Relaxed structures from a DFT study of the fcc Ir(111) / 15 atomic planes of N-terminated rock-salt TiN(111) / fcc Ir(111) junction

They can include metastable forms and reference structures, such as a clean host or a free molecule. Learned potentials proposed many of the starting structures, and made any amorphous part.

The stack (Ir160N104Ti91), relaxed in r2SCAN under constraints:
355
Lattice="10.8468 0 0 -5.4234 9.3936 0 0 0 52" pbc="T T F"
Ir 0 1.566 6.5
Ir 2.712 1.566 6.5
Ir 5.423 1.566 6.5
Ir 8.135 1.566 6.5
Ir -1.356 3.914 6.5
Ir 1.356 3.914 6.5
Ir 4.068 3.914 6.5
Ir 6.779 3.914 6.5
Ir -2.712 6.262 6.5
Ir 0 6.262 6.5
Ir 2.712 6.262 6.5
Ir 5.423 6.262 6.5
Ir -4.068 8.611 6.5
Ir -1.356 8.611 6.5
Ir 1.356 8.611 6.5
Ir 4.068 8.611 6.5
Ir 1.356 0.783 8.723
Ir 4.068 0.783 8.723
Ir 6.779 0.783 8.723
Ir 9.491 0.783 8.723
Ir 0 3.131 8.723
Ir 2.712 3.131 8.723
Ir 5.423 3.131 8.723
Ir 8.135 3.131 8.723
Ir -1.356 5.48 8.723
Ir 1.356 5.48 8.723
Ir 4.068 5.48 8.723
Ir 6.779 5.48 8.723
Ir -2.712 7.828 8.723
Ir 0 7.828 8.723
Ir 2.712 7.828 8.723
Ir 5.423 7.828 8.723
Ir 0.001 0.003 10.928
Ir 2.711 -0.001 10.928
Ir 8.136 0.005 10.928
Ir 4.071 2.347 10.931
Ir 6.779 2.345 10.927
Ir -1.352 2.353 10.928
Ir 1.364 2.351 10.929
Ir -0.002 4.696 10.928
Ir 2.714 4.697 10.923
Ir 5.423 4.695 10.933
Ir 8.129 4.697 10.93
Ir -1.361 7.044 10.928
Ir 1.356 7.047 10.926
Ir 4.068 7.045 10.926
Ir 6.774 7.049 10.932
Ir -0.001 9.388 10.932
Ir 8.14 1.564 13.133
Ir -1.34 3.911 13.134
Ir 1.398 3.908 13.145
Ir 6.768 3.923 13.131
Ir 2.708 6.283 13.135
Ir 1.332 8.591 13.14
Ir 5.438 1.527 13.162
Ir 0.035 1.592 13.164
Ir 2.741 1.561 13.174
Ir 4.106 3.91 13.175
Ir -0.031 6.229 13.153
Ir -2.752 6.263 13.163
Ir 5.399 6.288 13.168
Ir -4.074 8.626 13.178
Ir -1.371 8.582 13.171
Ir 4.067 8.652 13.152
Ir 8.143 3.142 15.223
Ir 1.393 5.485 15.274
Ir 2.671 7.846 15.315
Ir 4.125 0.703 15.364
Ir 6.835 0.679 15.368
Ir 1.397 0.835 15.364
Ir 9.546 0.941 15.358
Ir 5.544 3.001 15.364
Ir 2.859 3.129 15.381
Ir 0.102 3.232 15.405
Ir -1.495 5.422 15.366
Ir 6.616 5.474 15.398
Ir 3.994 5.558 15.362
Ir -0.053 7.695 15.383
Ir -2.777 7.797 15.361
Ir 5.355 7.916 15.369
N 6.462 2.61 17.239
N -2.116 4.748 17.248
N 2.82 6.099 17.18
N 1.975 9.038 17.166
N 4.412 0.442 17.341
N 9.447 1.7 17.277
N 3.528 3.29 17.303
N 0.663 3.966 17.259
N 5.771 5.43 17.281
N -0.059 6.936 17.288
N 4.903 8.223 17.318
N 1.506 1.044 17.356
N -2.973 7.62 17.352
Ti -0.16 0.529 18.23
Ti 7.743 1.336 18.181
Ti 4.825 2.132 18.228
Ti 1.912 2.755 18.232
Ti -0.962 3.438 18.193
Ti 7.026 4.251 18.193
Ti 4.061 4.968 18.246
Ti 1.152 5.654 18.241
Ti -1.711 6.407 18.235
Ti 6.2 7.099 18.226
Ti 3.198 7.821 18.25
Ti 0.276 8.609 18.201
Ti -2.631 9.298 18.277
N 8.215 3.013 19.527
N 1.555 7.354 19.547
N 9.043 0.11 19.557
N 6.136 0.857 19.55
N 3.197 1.584 19.597
N 0.276 2.287 19.577
N 5.292 3.749 19.566
N 2.368 4.465 19.567
N -0.528 5.189 19.562
N 7.404 5.906 19.573
N 4.462 6.622 19.566
N -1.358 8.085 19.588
N -4.298 8.785 19.602
Ti 4.482 0.376 20.777
Ti 1.53 1.096 20.79
Ti 9.457 1.805 20.754
Ti 6.551 2.54 20.751
Ti 3.609 3.267 20.775
Ti 0.697 3.994 20.769
Ti -2.202 4.7 20.756
Ti 5.711 5.413 20.766
Ti 2.794 6.141 20.78
Ti -0.096 6.886 20.766
Ti -3.036 7.584 20.787
Ti 4.882 8.291 20.775
Ti 1.97 9.03 20.752
N -0.131 0.604 21.981
N 7.798 1.331 21.972
N 4.882 2.059 21.98
N 1.957 2.776 21.985
N -0.961 3.492 21.974
N 6.973 4.221 21.973
N 4.05 4.945 21.985
N 1.127 5.666 21.985
N -1.785 6.386 21.979
N 6.138 7.109 21.983
N 3.212 7.835 21.982
N 0.296 8.561 21.982
N -2.625 9.28 21.983
Ti 9.059 0.132 23.192
Ti 6.141 0.848 23.189
Ti 3.215 1.565 23.201
Ti 0.291 2.298 23.191
Ti 8.221 3.02 23.189
Ti 5.302 3.733 23.19
Ti 2.378 4.457 23.193
Ti -0.547 5.188 23.191
Ti 7.378 5.903 23.195
Ti 4.468 6.629 23.195
Ti 1.545 7.354 23.191
Ti -1.378 8.075 23.199
Ti -4.295 8.797 23.203
N 4.47 0.369 24.419
N 1.543 1.093 24.419
N 9.468 1.813 24.418
N 6.552 2.535 24.416
N 3.632 3.259 24.419
N 0.709 3.982 24.419
N -2.208 4.702 24.416
N 5.717 5.422 24.42
N 2.797 6.148 24.419
N -0.121 6.87 24.418
N -3.042 7.59 24.419
N 4.88 8.314 24.419
N 1.964 9.038 24.418
Ti -0.124 0.605 25.629
Ti 7.797 1.33 25.634
Ti 4.881 2.058 25.634
Ti 1.963 2.776 25.634
Ti -0.957 3.492 25.632
Ti 6.975 4.22 25.632
Ti 4.051 4.947 25.636
Ti 1.128 5.666 25.637
Ti -1.789 6.387 25.631
Ti 6.139 7.112 25.629
Ti 3.212 7.835 25.636
Ti 0.29 8.558 25.634
Ti -2.626 9.28 25.63
N 9.057 0.131 26.846
N 6.135 0.851 26.85
N 3.216 1.569 26.848
N 0.294 2.292 26.848
N 8.22 3.017 26.85
N 5.303 3.738 26.849
N 2.384 4.459 26.846
N -0.545 5.183 26.846
N 7.384 5.907 26.848
N 4.47 6.632 26.847
N 1.546 7.356 26.846
N -1.377 8.076 26.847
N -4.295 8.798 26.848
Ti 4.474 0.367 28.075
Ti 1.548 1.095 28.073
Ti 9.47 1.819 28.076
Ti 6.553 2.535 28.079
Ti 3.633 3.253 28.075
Ti 0.71 3.988 28.063
Ti -2.215 4.706 28.076
Ti 5.713 5.42 28.075
Ti 2.795 6.145 28.062
Ti -0.118 6.872 28.064
Ti -3.043 7.591 28.074
Ti 4.88 8.316 28.072
Ti 1.97 9.042 28.073
N -0.123 0.606 29.283
N 7.799 1.329 29.293
N 4.884 2.06 29.292
N 1.969 2.775 29.281
N -0.955 3.489 29.286
N 6.975 4.22 29.293
N 4.057 4.95 29.286
N 1.129 5.666 29.28
N -1.794 6.385 29.282
N 6.139 7.112 29.284
N 3.213 7.839 29.282
N 0.286 8.561 29.286
N -2.627 9.281 29.283
Ti 9.064 0.143 30.506
Ti 6.127 0.854 30.509
Ti 3.225 1.556 30.507
Ti 0.322 2.279 30.493
Ti 8.221 3.008 30.512
Ti 5.313 3.745 30.511
Ti 2.396 4.455 30.473
Ti -0.552 5.175 30.476
Ti 7.373 5.908 30.511
Ti 4.469 6.661 30.491
Ti 1.543 7.364 30.472
Ti -1.404 8.059 30.496
Ti -4.293 8.8 30.497
N 4.449 0.362 31.706
N 1.553 1.084 31.716
N 9.488 1.798 31.704
N 6.555 2.536 31.737
N 3.644 3.263 31.694
N 0.728 3.972 31.667
N -2.207 4.693 31.701
N 5.726 5.444 31.706
N 2.799 6.163 31.663
N -0.135 6.862 31.668
N -3.05 7.594 31.72
N 4.89 8.322 31.712
N 1.953 9.042 31.691
Ti -0.129 0.572 33.029
Ti 2.001 2.808 33.04
Ti -0.898 3.419 33.019
Ti 4.088 5.03 33.021
Ti 1.132 5.659 32.987
Ti -1.77 6.338 33.047
Ti 6.167 7.122 33.022
Ti 3.16 7.844 33.037
Ti 0.204 8.544 33.019
Ti -2.649 9.299 33.026
Ti 7.743 1.285 33.086
Ti 4.873 2.127 33.083
Ti 7.043 4.2 33.094
N 2.414 4.524 33.912
N -0.488 5.12 33.916
N 1.476 7.338 33.91
N 9.004 0.118 34.003
N 6.029 0.802 33.993
N 3.241 1.606 34.026
N 0.381 2.271 33.974
N 8.321 2.941 33.997
N 5.317 3.859 33.987
N 7.412 5.882 34.042
N 4.445 6.714 33.963
N -1.428 8.013 33.976
N -4.3 8.806 34.161
Ir 10.7 0.14 35.939
Ir 5.399 0.195 35.888
Ir 8.098 0.167 35.868
Ir 3.814 2.385 35.871
Ir 1.043 2.502 35.886
Ir 9.19 2.641 35.886
Ir 5.176 4.694 35.895
Ir 2.49 4.792 35.901
Ir -0.236 4.92 35.901
Ir 7.863 4.968 35.876
Ir 3.943 7.107 35.892
Ir 1.236 7.218 35.9
Ir 6.585 7.213 35.946
Ir -1.495 7.315 35.888
Ir 2.509 0.146 35.956
Ir 6.594 2.503 36.048
Ir 3.887 0.909 38.094
Ir 6.639 0.921 38.131
Ir 1.162 0.954 38.124
Ir 9.334 0.961 38.088
Ir -0.208 3.322 38.092
Ir 2.498 3.276 38.098
Ir 5.199 3.255 38.131
Ir 7.941 3.337 38.128
Ir 1.167 5.639 38.086
Ir 3.86 5.603 38.095
Ir 6.558 5.648 38.096
Ir -1.545 5.669 38.101
Ir -2.887 7.988 38.124
Ir -0.15 7.988 38.093
Ir 2.551 7.974 38.096
Ir 5.232 7.971 38.118
Ir -0.189 1.724 40.327
Ir 2.522 1.72 40.326
Ir 5.237 1.723 40.339
Ir 7.95 1.723 40.34
Ir -1.546 4.072 40.334
Ir 1.169 4.073 40.334
Ir 3.883 4.067 40.335
Ir 6.595 4.073 40.338
Ir -2.898 6.424 40.328
Ir -0.185 6.42 40.335
Ir 2.525 6.419 40.335
Ir 5.237 6.416 40.327
Ir -4.254 8.767 40.332
Ir -1.538 8.771 40.327
Ir 1.174 8.772 40.334
Ir 3.886 8.767 40.327
Ir 2.527 0.157 42.538
Ir 5.239 0.157 42.538
Ir 7.95 0.157 42.538
Ir 10.662 0.157 42.538
Ir 1.171 2.505 42.538
Ir 3.883 2.505 42.538
Ir 6.594 2.505 42.538
Ir 9.306 2.505 42.538
Ir -0.185 4.854 42.538
Ir 2.527 4.854 42.538
Ir 5.239 4.854 42.538
Ir 7.95 4.854 42.538
Ir -1.541 7.202 42.538
Ir 1.171 7.202 42.538
Ir 3.883 7.202 42.538
Ir 6.594 7.202 42.538
Ir 1.171 0.94 44.761
Ir 3.883 0.94 44.761
Ir 6.595 0.94 44.761
Ir 9.306 0.94 44.761
Ir -0.185 3.288 44.761
Ir 2.527 3.288 44.761
Ir 5.239 3.288 44.761
Ir 7.95 3.288 44.761
Ir -1.541 5.636 44.761
Ir 1.171 5.636 44.761
Ir 3.883 5.636 44.761
Ir 6.595 5.636 44.761
Ir -2.896 7.985 44.761
Ir -0.185 7.985 44.761
Ir 2.527 7.985 44.761
Ir 5.239 7.985 44.761

One of the parted halves (Ir80), relaxed in r2SCAN with the first 32 atoms held:
80
Lattice="10.8468 0 0 -5.4234 9.3936 0 0 0 52" pbc="T T F"
Ir 0 1.566 6.5
Ir 2.712 1.566 6.5
Ir 5.423 1.566 6.5
Ir 8.135 1.566 6.5
Ir -1.356 3.914 6.5
Ir 1.356 3.914 6.5
Ir 4.068 3.914 6.5
Ir 6.779 3.914 6.5
Ir -2.712 6.262 6.5
Ir 0 6.262 6.5
Ir 2.712 6.262 6.5
Ir 5.423 6.262 6.5
Ir -4.068 8.611 6.5
Ir -1.356 8.611 6.5
Ir 1.356 8.611 6.5
Ir 4.068 8.611 6.5
Ir 1.356 0.783 8.723
Ir 4.068 0.783 8.723
Ir 6.779 0.783 8.723
Ir 9.491 0.783 8.723
Ir 0 3.131 8.723
Ir 2.712 3.131 8.723
Ir 5.423 3.131 8.723
Ir 8.135 3.131 8.723
Ir -1.356 5.48 8.723
Ir 1.356 5.48 8.723
Ir 4.068 5.48 8.723
Ir 6.779 5.48 8.723
Ir -2.712 7.828 8.723
Ir 0 7.828 8.723
Ir 2.712 7.828 8.723
Ir 5.423 7.828 8.723
Ir -0.001 0 10.934
Ir 2.711 0 10.934
Ir 5.422 0 10.934
Ir 8.134 -0.001 10.934
Ir 1.355 2.348 10.935
Ir 4.067 2.348 10.934
Ir 6.778 2.348 10.934
Ir 9.49 2.348 10.934
Ir -0.001 4.696 10.934
Ir 2.711 4.696 10.934
Ir 5.422 4.696 10.934
Ir 8.134 4.696 10.934
Ir -1.357 7.045 10.934
Ir 1.355 7.045 10.934
Ir 4.067 7.045 10.934
Ir 6.778 7.045 10.934
Ir -0.002 1.564 13.155
Ir 2.71 1.565 13.155
Ir 5.421 1.565 13.154
Ir 8.133 1.565 13.154
Ir -1.358 3.913 13.154
Ir 1.353 3.913 13.155
Ir 4.065 3.913 13.155
Ir 6.777 3.913 13.154
Ir -2.714 6.261 13.154
Ir -0.002 6.261 13.154
Ir 2.709 6.261 13.154
Ir 5.421 6.261 13.154
Ir -4.07 8.61 13.154
Ir -1.358 8.61 13.154
Ir 1.353 8.61 13.154
Ir 4.066 8.61 13.153
Ir 1.359 0.781 15.331
Ir 4.071 0.781 15.331
Ir 6.782 0.781 15.33
Ir 9.494 0.781 15.33
Ir 0.003 3.13 15.331
Ir 2.715 3.13 15.331
Ir 5.426 3.13 15.33
Ir 8.138 3.129 15.33
Ir -1.353 5.478 15.33
Ir 1.358 5.478 15.33
Ir 4.07 5.478 15.33
Ir 6.782 5.478 15.33
Ir -2.709 7.827 15.33
Ir 0.003 7.826 15.33
Ir 2.714 7.827 15.329
Ir 5.426 7.826 15.33

One of the parted halves (Ir77N104Ti91), relaxed in r2SCAN with the first 32 atoms held:
272
Lattice="10.8468 0 0 -5.4234 9.3936 0 0 0 52" pbc="T T F"
Ir 1.673 0.919 42.381
Ir 4.385 0.919 42.381
Ir 7.097 0.919 42.381
Ir 9.808 0.919 42.381
Ir 0.317 3.268 42.381
Ir 3.029 3.268 42.381
Ir 5.741 3.268 42.381
Ir 8.452 3.268 42.381
Ir -1.039 5.616 42.381
Ir 1.673 5.616 42.381
Ir 4.385 5.616 42.381
Ir 7.097 5.616 42.381
Ir -2.394 7.965 42.381
Ir 0.317 7.965 42.381
Ir 3.029 7.965 42.381
Ir 5.741 7.965 42.381
Ir 0.317 1.702 44.604
Ir 3.029 1.702 44.604
Ir 5.741 1.702 44.604
Ir 8.452 1.702 44.604
Ir -1.039 4.051 44.604
Ir 1.673 4.051 44.604
Ir 4.385 4.051 44.604
Ir 7.097 4.051 44.604
Ir -2.394 6.399 44.604
Ir 0.317 6.399 44.604
Ir 3.029 6.399 44.604
Ir 5.741 6.399 44.604
Ir -3.75 8.747 44.604
Ir -1.039 8.747 44.604
Ir 1.673 8.747 44.604
Ir 4.385 8.747 44.604
N 7.097 0.408 17.269
N 4.176 1.131 17.269
N 1.256 1.854 17.268
N 9.182 2.576 17.269
N 6.262 3.299 17.27
N 3.342 4.021 17.269
N 0.421 4.744 17.268
N -2.499 5.467 17.268
N 5.428 6.189 17.269
N 2.507 6.912 17.269
N -0.413 7.635 17.268
N -3.333 8.357 17.269
N 4.593 9.08 17.269
Ti 2.507 0.65 18.014
Ti -0.413 1.372 18.014
Ti 7.514 2.094 18.014
Ti 4.593 2.817 18.015
Ti 1.673 3.54 18.013
Ti -1.247 4.262 18.014
Ti 6.68 4.985 18.014
Ti 3.759 5.707 18.014
Ti 0.839 6.43 18.014
Ti -2.082 7.152 18.013
Ti 5.845 7.875 18.014
Ti 2.924 8.598 18.014
Ti 0.004 9.32 18.014
N 0.838 0.169 19.557
N 8.765 0.891 19.557
N 5.845 1.614 19.557
N 2.924 2.337 19.557
N 0.004 3.061 19.556
N 7.931 3.782 19.556
N 5.01 4.505 19.557
N 2.09 5.227 19.556
N -0.83 5.95 19.556
N -3.751 6.673 19.557
N 4.176 7.395 19.557
N 1.256 8.118 19.557
N -1.665 8.84 19.557
Ti 7.094 0.41 20.674
Ti 4.176 1.134 20.675
Ti 1.254 1.856 20.674
Ti 9.181 2.579 20.675
Ti 6.263 3.3 20.674
Ti 3.341 4.022 20.673
Ti 0.421 4.745 20.672
Ti -2.498 5.468 20.674
Ti 5.428 6.19 20.674
Ti 2.507 6.913 20.674
Ti -0.414 7.635 20.673
Ti -3.333 8.36 20.672
Ti 4.591 9.082 20.673
N 2.507 0.651 21.906
N -0.413 1.374 21.906
N 7.513 2.097 21.907
N 4.592 2.819 21.906
N 1.673 3.542 21.907
N -1.248 4.264 21.906
N 6.678 4.987 21.906
N 3.758 5.71 21.906
N 0.838 6.433 21.907
N -2.082 7.155 21.906
N 5.844 7.877 21.906
N 2.924 8.6 21.906
N 0.004 9.323 21.906
Ti 0.839 0.169 23.129
Ti 8.766 0.893 23.128
Ti 5.844 1.615 23.13
Ti 2.924 2.336 23.13
Ti 0.003 3.06 23.128
Ti 7.928 3.783 23.13
Ti 5.008 4.505 23.129
Ti 2.09 5.228 23.128
Ti -0.83 5.95 23.129
Ti -3.751 6.672 23.13
Ti 4.175 7.396 23.13
Ti 1.256 8.12 23.13
Ti -1.664 8.84 23.129
N 7.094 0.412 24.351
N 4.175 1.134 24.351
N 1.254 1.857 24.351
N 9.181 2.579 24.352
N 6.261 3.301 24.352
N 3.34 4.024 24.351
N 0.42 4.747 24.351
N -2.5 5.47 24.351
N 5.427 6.191 24.352
N 2.506 6.914 24.351
N -0.414 7.638 24.351
N -3.334 8.361 24.351
N 4.591 9.083 24.352
Ti 2.506 0.656 25.559
Ti -0.414 1.375 25.559
Ti 7.512 2.094 25.56
Ti 4.594 2.821 25.561
Ti 1.671 3.545 25.557
Ti -1.249 4.266 25.558
Ti 6.68 4.986 25.559
Ti 3.758 5.711 25.559
Ti 0.835 6.434 25.557
Ti -2.085 7.156 25.558
Ti 5.843 7.879 25.557
Ti 2.919 8.599 25.558
Ti -0.001 9.324 25.562
N 0.838 0.17 26.774
N 8.763 0.895 26.776
N 5.841 1.617 26.78
N 2.925 2.337 26.776
N 0.002 3.06 26.773
N 7.924 3.783 26.775
N 5.007 4.506 26.776
N 2.089 5.23 26.774
N -0.834 5.954 26.774
N -3.755 6.675 26.775
N 4.174 7.398 26.774
N 1.253 8.124 26.775
N -1.667 8.844 26.777
Ti 7.095 0.421 28.009
Ti 4.177 1.131 28.015
Ti 1.255 1.855 28
Ti 9.175 2.589 27.999
Ti 6.251 3.304 28.012
Ti 3.335 4.019 28.004
Ti 0.418 4.746 27.992
Ti -2.505 5.471 27.998
Ti 5.422 6.19 28.001
Ti 2.502 6.92 27.999
Ti -0.411 7.641 28.001
Ti -3.332 8.361 28.002
Ti 4.59 9.088 27.999
N 2.51 0.657 29.219
N -0.414 1.373 29.208
N 7.505 2.095 29.223
N 4.596 2.82 29.226
N 1.677 3.544 29.211
N -1.256 4.263 29.208
N 6.671 4.985 29.215
N 3.76 5.712 29.21
N 0.83 6.44 29.208
N -2.092 7.162 29.213
N 5.841 7.881 29.207
N 2.917 8.605 29.212
N -0.003 9.331 29.224
Ti 0.856 0.167 30.423
Ti 8.777 0.895 30.426
Ti 2.939 2.343 30.43
Ti 0.013 3.061 30.398
Ti 7.915 3.777 30.421
Ti 4.996 4.51 30.445
Ti 2.088 5.253 30.401
Ti -0.851 5.95 30.396
Ti -3.773 6.663 30.418
Ti 4.171 7.411 30.414
Ti 1.241 8.144 30.424
Ti -1.672 8.84 30.447
Ti 5.838 1.615 30.464
N 7.094 0.421 31.648
N 1.27 1.852 31.616
N 9.183 2.573 31.606
N 3.346 4.039 31.62
N 0.414 4.748 31.576
N -2.522 5.466 31.608
N 5.412 6.197 31.639
N 2.5 6.928 31.604
N -0.437 7.645 31.612
N -3.339 8.355 31.636
N 4.597 9.09 31.626
N 4.186 1.131 31.674
N 6.246 3.3 31.66
Ti -0.386 1.364 32.949
Ti 1.71 3.576 32.915
Ti -1.253 4.232 32.921
Ti 0.778 6.428 32.909
Ti 5.824 7.893 32.93
Ti 2.898 8.571 32.949
Ti 2.509 0.693 33.009
Ti 7.528 2.048 33.015
Ti 6.678 4.979 32.992
Ti 3.763 5.743 32.958
Ti -2.15 7.15 32.95
Ti 4.664 2.837 33.087
Ti -0.06 9.325 33.09
N 0.04 3.08 33.81
N 2.053 5.267 33.824
N -0.875 5.921 33.814
N 0.863 0.159 33.938
N 8.819 0.868 33.907
N 2.951 2.398 33.922
N 7.948 3.749 33.875
N 1.2 8.081 33.857
N 4.986 4.555 33.976
N -3.805 6.661 33.95
N 4.169 7.447 33.951
N -1.725 8.809 33.959
N 5.88 1.611 34.057
Ir 1.442 0.722 35.775
Ir 9.575 0.936 35.773
Ir 6.841 1.143 35.793
Ir 2.908 3.067 35.791
Ir 0.234 3.223 35.789
Ir 8.369 3.413 35.791
Ir 4.506 5.335 35.775
Ir 1.778 5.523 35.785
Ir -0.973 5.708 35.789
Ir 7.095 5.869 35.789
Ir 3.373 7.787 35.762
Ir 0.571 7.976 35.756
Ir -2.204 8.126 35.791
Ir 3.024 1.661 37.94
Ir 8.395 1.758 37.943
Ir 4.377 3.973 37.949
Ir 7.063 4.093 37.942
Ir -2.375 6.434 37.945
Ir 0.369 6.412 37.946
Ir 5.732 6.399 37.948
Ir -3.732 8.722 37.945
Ir 4.411 8.743 37.948
Ir 1.719 8.783 37.925
Ir 0.285 1.675 37.955
Ir 5.714 1.714 37.973
Ir 1.657 4.022 37.961
Ir -1.051 4.079 37.953
Ir 3.071 6.373 37.951
Ir -0.987 8.768 37.95
Ir 0.316 0.133 40.177
Ir 3.035 0.136 40.173
Ir 5.746 0.144 40.178
Ir 8.453 0.14 40.168
Ir -1.049 2.493 40.183
Ir 1.663 2.48 40.178
Ir 4.383 2.476 40.183
Ir 7.093 2.493 40.188
Ir -2.397 4.842 40.18
Ir 0.314 4.839 40.192
Ir 3.026 4.818 40.183
Ir 5.737 4.827 40.171
Ir -3.746 7.185 40.175
Ir -1.026 7.189 40.176
Ir 1.683 7.18 40.178
Ir 4.389 7.178 40.176
